Relaxed surfaces of Zr5Te6 (P-3m1)

Miller indices refer to the conventional cell with roughly a = 11.7 Å, c = 7.0 Å. A slab's termination, or an adsorbate's site, needn't be the most stable one. Unless it was free, the lattice is the bulk crystal's, which may come from another functional.

A (10-10) slab (36 Te and 30 Zr atoms), relaxed in PBEsol:
66
Lattice="7.0521 0 0 0 11.6189 0 0 0 34.1203" pbc="T T F"
Te 5.408 1.93 7.455
Te 5.023 5.809 7.514
Te 5.408 9.689 7.455
Zr 3.577 3.491 8.801
Zr 3.577 8.128 8.801
Zr 3.703 0 8.896
Zr 6.821 4.077 8.993
Zr 6.821 7.541 8.993
Te 1.479 1.788 9.55
Te 1.479 9.83 9.55
Te 1.927 5.809 9.671
Te 5.66 0 10.858
Te 5.004 4.015 11.1
Te 5.004 7.604 11.1
Zr 3.466 1.627 11.742
Zr 3.466 9.992 11.742
Zr 0.014 2.316 12.036
Zr 0.014 9.303 12.036
Zr 0.045 5.809 12.055
Te 2.078 3.946 13.071
Te 2.078 7.672 13.071
Te 1.54 0 13.184
Te 5.209 1.907 14.221
Te 5.01 5.809 14.206
Te 5.209 9.712 14.221
Zr 7.047 4.025 14.99
Zr 7.047 7.594 14.99
Zr 3.451 0 15.518
Zr 3.507 3.772 15.716
Zr 3.507 7.847 15.716
Te 1.44 1.886 16.468
Te 1.44 9.733 16.468
Te 1.617 5.809 16.566
Te 5.435 0 17.554
Te 5.612 3.923 17.653
Te 5.612 7.696 17.653
Zr 3.545 2.037 18.404
Zr 3.545 9.582 18.404
Zr 3.601 5.809 18.603
Zr 0.006 1.785 19.13
Zr 0.006 9.834 19.13
Te 2.042 0 19.914
Te 1.843 3.902 19.9
Te 1.843 7.717 19.9
Te 5.512 5.809 20.937
Te 4.974 1.863 21.05
Te 4.974 9.756 21.05
Zr 7.007 0 22.066
Zr 7.038 3.494 22.084
Zr 7.038 8.125 22.084
Zr 3.586 4.183 22.378
Zr 3.586 7.436 22.378
Te 2.048 1.794 23.02
Te 2.048 9.824 23.02
Te 1.392 5.809 23.263
Te 5.125 0 24.449
Te 5.573 4.021 24.57
Te 5.573 7.598 24.57
Zr 0.231 1.732 25.127
Zr 0.231 9.887 25.127
Zr 3.349 5.809 25.225
Zr 3.475 2.318 25.32
Zr 3.475 9.301 25.32
Te 2.029 0 26.607
Te 1.644 3.879 26.665
Te 1.644 7.739 26.665

A (10-11) slab (36 Te and 30 Zr atoms), relaxed in PBEsol with the first 29 atoms held:
66
Lattice="11.6189 0 0 5.8094 12.2875 0 0 0 26.9705" pbc="T T F"
Te 3.922 1.207 11.292
Te 7.697 1.207 11.292
Zr 3.461 4.047 11.4
Zr 8.158 4.047 11.4
Zr 11.619 4.047 11.4
Te 3.922 6.888 11.507
Te 7.697 6.888 11.507
Te 11.619 6.976 11.856
Zr 9.514 9.056 12.195
Zr 13.723 9.056 12.195
Zr 5.809 8.868 12.434
Zr 1.73 1.593 13.12
Zr 9.888 1.593 13.12
Te 11.619 10.818 13.168
Te 5.809 3.912 13.275
Te 7.686 10.892 13.434
Te 15.551 10.892 13.434
Te 9.768 4.352 13.695
Te 13.469 4.352 13.695
Zr 4.209 6.071 14.287
Zr 7.41 6.071 14.287
Te 9.768 7.791 14.879
Te 13.469 7.791 14.879
Te 3.932 1.25 15.141
Te 7.686 1.25 15.141
Te 5.809 8.23 15.3
Te 11.619 1.325 15.406
Zr 9.888 10.549 15.455
Zr 13.349 10.549 15.455
Te 5.809 0.111 7.411
Zr 4.259 2.051 8.727
Zr 7.36 2.051 8.727
Te 1.904 3.838 8.969
Te 9.715 3.838 8.969
Te 9.717 9.446 9.342
Te 13.52 9.446 9.342
Te 5.809 4.255 9.482
Te 5.809 9.711 9.598
Zr 9.938 6.535 9.773
Zr 13.3 6.535 9.773
Zr 11.619 11.56 10.293
Zr 7.916 11.298 10.651
Zr 15.322 11.298 10.651
Te 11.619 1.145 10.86
Zr 5.809 3.255 16.139
Zr 2.113 3.084 16.378
Zr 9.506 3.084 16.378
Te 11.619 5.173 16.514
Te 3.976 5.281 17.123
Te 7.643 5.281 17.123
Zr 11.619 8.048 17.134
Zr 8.229 8.102 17.15
Zr 15.008 8.102 17.15
Te 7.765 10.913 17.564
Te 15.473 10.913 17.564
Te 11.619 10.961 17.725
Zr 3.747 0.84 17.896
Zr 7.872 0.84 17.896
Zr 11.619 0.777 18.03
Zr 9.966 5.519 18.703
Zr 13.272 5.519 18.703
Te 5.809 2.451 19.001
Te 1.9 2.626 19.242
Te 9.719 2.626 19.242
Te 9.748 8.15 19.524
Te 13.489 8.15 19.524

A (11-21) slab (54 Te and 45 Zr atoms), relaxed in PBEsol:
99
Lattice="13.5916 0 0 -1.3072 13.5286 0 0 0 31.0815" pbc="T T F"
Te 5.851 8.454 7.481
Te 4.278 3.282 8.211
Zr 5.205 5.871 8.636
Te 2.457 9.618 9.013
Zr 5.035 10.7 9.089
Te 7.941 5.49 9.276
Te 5.943 0.032 9.647
Te 0.915 4.358 9.638
Zr 6.6 2.911 9.771
Zr 2.239 6.838 9.884
Zr 6.766 8.171 10.162
Te 9.436 2.027 10.388
Zr 2.305 12.089 10.538
Zr 11.887 3.402 10.704
Te -0.413 11.276 10.669
Te 2.539 1.296 11.022
Zr 3.641 4.019 11.067
Te 4.661 6.73 11.226
Te 6.573 10.729 11.392
Te 11.46 6.055 11.487
Zr 3.874 9.498 11.593
Zr 9.075 4.473 11.847
Te 9.803 12.396 11.958
Zr 0.108 0.035 12.156
Te 1.245 8.088 12.225
Zr 5.14 1.155 12.288
Zr 0.667 5.259 12.348
Te 6.274 3.742 12.387
Te 7.869 7.118 12.724
Zr 8.792 9.806 12.959
Te 13.075 2.718 13.091
Zr 10.464 1.518 13.153
Te 3.228 11.869 13.174
Te 7.809 0.239 13.385
Zr 0.539 10.631 13.399
Te 11.551 9.368 13.497
Zr 2.235 2.351 13.677
Te 3.077 5.02 13.816
Zr 10.285 6.848 14.152
Zr 5.885 10.901 14.204
Te 4.653 8.36 14.272
Te 9.841 4.02 14.53
Zr 10.959 12.058 14.564
Te 0.013 13.205 14.681
Zr 7.321 2.618 14.926
Te -0.563 5.989 15.006
Zr 1.895 7.455 15.018
Te 4.596 1.645 15.152
Zr 7.318 8.059 15.541
Te 8.4 10.803 15.516
Te 6.236 5.315 15.565
Te 11.348 0.945 15.929
Zr 12.741 8.664 16.063
Te 1.607 10.129 16.075
Zr 7.316 13.501 16.155
Te 1.032 2.913 16.4
Zr 3.677 4.06 16.517
Te 4.796 12.098 16.551
Te 9.984 7.758 16.81
Zr 8.751 5.218 16.878
Zr 4.351 9.271 16.929
Te 11.559 11.099 17.266
Zr 0.117 0.239 17.404
Te 3.085 6.75 17.585
Te 8.135 2.351 17.696
Zr 0.506 5.487 17.683
Zr 5.48 1.073 17.928
Te 11.409 4.249 17.908
Te 1.562 13.401 17.991
Zr 5.844 6.313 18.122
Te 6.767 9 18.358
Zr 0.378 10.86 18.733
Te 8.362 12.377 18.695
Zr 10.804 1.435 18.794
Zr 2.243 2.555 18.926
Te -0.201 8.03 18.856
Te 4.833 3.722 19.124
Zr 5.562 11.646 19.234
Zr 10.762 6.621 19.488
Te 3.177 10.064 19.595
Te 8.063 5.39 19.689
Te 9.975 9.389 19.855
Zr 10.995 12.1 20.014
Te 13.404 1.294 20.059
Te 1.458 4.843 20.413
Zr 2.749 12.717 20.377
Zr 12.332 4.029 20.544
Te 6.508 0.563 20.694
Zr 7.871 7.948 20.919
Zr 12.397 9.281 21.197
Zr 8.036 13.207 21.31
Te 10.001 2.558 21.435
Te 0.13 11.76 21.443
Te 6.695 10.629 21.806
Zr 9.601 5.418 21.993
Te 12.179 6.501 22.068
Zr 9.432 10.248 22.446
Te 10.358 12.836 22.87
Te 8.785 7.665 23.6

A (20-21) slab (54 Te and 45 Zr atoms), relaxed in PBEsol with the first 33 atoms held:
99
Lattice="11.6189 0 0 5.8094 17.3257 0 0 0 26.9232" pbc="T T F"
Zr 3.461 5.741 11.596
Zr 8.158 5.741 11.596
Zr 11.619 5.741 11.596
Te 9.742 15.935 11.959
Te 13.496 15.935 11.959
Te 11.619 2.827 12.142
Zr 5.809 0.852 12.228
Te 5.809 16.094 12.185
Te 3.922 3.027 12.441
Te 7.697 3.027 12.441
Zr 2.105 0.753 12.515
Zr 9.514 0.753 12.515
Zr 9.888 13.223 13.251
Zr 13.349 13.223 13.251
Te 5.809 6.239 13.409
Zr 4.209 8.611 13.644
Zr 7.41 8.611 13.644
Te 9.768 10.43 13.628
Te 13.469 10.43 13.628
Te 9.768 6.793 13.659
Te 13.469 6.793 13.659
Te 5.809 10.984 13.878
Zr 1.73 4 14.036
Zr 9.888 4 14.036
Te 7.697 14.196 14.846
Te 15.541 14.196 14.846
Zr 9.514 16.469 14.772
Zr 13.723 16.469 14.772
Te 5.809 1.129 15.102
Te 11.619 14.395 15.145
Zr 5.809 16.371 15.059
Te 1.877 1.287 15.328
Te 9.742 1.287 15.328
Te 9.698 10.05 7.827
Te 13.54 10.05 7.827
Te 5.809 14.177 7.83
Zr 9.115 16.978 7.831
Zr 14.122 16.978 7.831
Te 9.638 14.257 7.884
Te 13.599 14.257 7.884
Zr 5.809 16.94 7.87
Te 5.809 10.206 8.008
Zr 11.619 12.134 8.41
Zr 7.803 12.139 8.544
Zr 15.435 12.139 8.544
Te 5.809 0.499 9.044
Zr 9.995 7.566 9.332
Zr 13.243 7.566 9.332
Te 1.932 4.778 9.373
Te 9.687 4.778 9.373
Te 1.774 1.123 9.556
Te 9.845 1.123 9.556
Zr 4.175 2.754 9.733
Zr 7.444 2.754 9.733
Te 5.809 5.11 9.666
Zr 7.57 15.487 9.861
Zr 15.668 15.487 9.861
Te 3.91 8.453 10.742
Te 7.709 8.453 10.742
Zr 9.622 10.745 10.682
Zr 13.615 10.745 10.682
Zr 5.809 10.611 10.955
Te 11.619 12.856 11.031
Te 11.619 8.672 11.278
Te 7.694 12.838 11.264
Te 15.544 12.838 11.264
Zr 11.619 11.453 15.706
Zr 8.171 11.485 15.757
Zr 15.067 11.485 15.757
Te 3.945 4.349 15.976
Te 7.673 4.349 15.976
Te 11.619 8.512 16.029
Te 11.619 4.453 16.229
Zr 5.809 6.576 16.332
Zr 9.518 6.48 16.55
Zr 13.719 6.48 16.55
Te 3.952 8.773 16.58
Te 7.667 8.773 16.58
Zr 4.013 1.706 17.322
Zr 7.606 1.706 17.322
Zr 7.579 14.42 17.538
Zr 15.659 14.42 17.538
Te 5.809 12.145 17.631
Te 9.669 16.307 17.846
Te 13.569 16.307 17.846
Zr 9.987 9.587 17.981
Zr 13.251 9.587 17.981
Te 9.755 12.386 17.966
Te 13.483 12.386 17.966
Te 5.809 16.547 18.016
Zr 3.783 4.871 18.72
Zr 7.836 4.871 18.72
Zr 11.619 4.814 18.897
Te 1.957 2.716 19.153
Te 9.661 2.716 19.153
Te 5.809 2.744 19.3
Te 5.809 6.778 19.301
Te 9.721 7.003 19.394
Te 13.516 7.003 19.394
